Relaxed point defects in Al2O3 (R-3c)

Each is one defect in a periodic cell, named by the atoms that it adds and removes. Nearby atoms may have rearranged, and its site needn't be the most stable one. Unless it was free, the lattice is the bulk crystal's, which may come from another functional.

One interstitial Na atom (Al32NaO48), relaxed in r2SCAN with the lattice free:
81
Lattice="4.7902 8.2968 0 4.7902 -8.2968 0 0 5.5312 -8.7744" pbc="T T T"
Al 4.795 -0.001 -8.533
Al 2.353 4.136 -8.51
Al 7.224 4.112 -8.511
Al 4.809 8.342 -8.511
O 5.724 -1.386 -7.69
O 3.132 -0.114 -7.69
O 5.53 1.495 -7.69
O 8.13 2.745 -7.676
O 3.338 2.778 -7.697
O 0.716 4.034 -7.676
O 7.908 5.643 -7.697
O 3.141 8.168 -7.697
O 5.539 9.81 -7.676
O 5.561 4.041 -7.598
O 3.123 5.611 -7.598
O 5.702 6.937 -7.598
Al 4.784 -2.768 -6.836
Al 2.406 1.392 -6.836
Al 7.197 1.371 -6.836
Al 4.795 5.53 -6.531
Al 4.813 2.767 -6.341
Al 2.394 6.896 -6.341
Al 7.18 6.926 -6.341
Al 4.795 11.061 -6.329
O 4.058 -1.507 -5.528
O 6.468 0.112 -5.528
O 3.861 1.39 -5.528
O 6.469 2.649 -5.484
O 1.669 2.659 -5.489
O 8.845 4.258 -5.489
O 1.464 5.521 -5.484
O 6.454 8.42 -5.484
O 3.872 9.673 -5.489
O 4.075 4.239 -5.412
O 6.274 5.551 -5.412
O 4.038 6.799 -5.412
Al 4.795 -0.001 -4.779
Al 2.388 4.143 -4.617
Al 7.2 4.138 -4.617
Al 4.798 8.308 -4.617
Al 4.793 -2.78 -4.162
Al 2.391 1.39 -4.162
Al 7.203 1.385 -4.162
Al 4.795 5.53 -3.999
O 5.553 -1.271 -3.367
O 3.317 -0.023 -3.367
O 5.516 1.289 -3.367
O 5.719 -4.145 -3.289
O 3.137 -2.891 -3.294
O 8.127 0.007 -3.294
O 0.745 1.271 -3.289
O 3.122 2.88 -3.294
O 7.922 2.87 -3.289
O 5.73 4.138 -3.25
O 3.123 5.416 -3.25
O 5.533 7.035 -3.25
Al 4.795 -5.533 -2.449
Al 2.411 -1.398 -2.437
Al 7.197 -1.368 -2.437
Al 4.778 2.761 -2.437
Al 4.795 -0.001 -2.248
Al 7.185 4.137 -1.942
Al 2.394 4.157 -1.942
Al 4.807 8.296 -1.942
O 3.889 -1.409 -1.181
O 6.468 -0.083 -1.18
O 4.03 1.487 -1.18
O 4.051 -4.282 -1.102
O 6.45 -2.64 -1.081
O 1.683 -0.115 -1.081
O 8.874 1.494 -1.102
O 1.461 2.783 -1.102
O 6.253 2.751 -1.082
O 4.061 4.033 -1.088
O 6.459 5.642 -1.088
O 3.867 6.914 -1.088
Al 4.782 -2.813 -0.268
Al 2.367 1.416 -0.268
Al 7.237 1.393 -0.268
Al 4.795 5.53 -0.246
Na 4.795 -0.001 -0.002
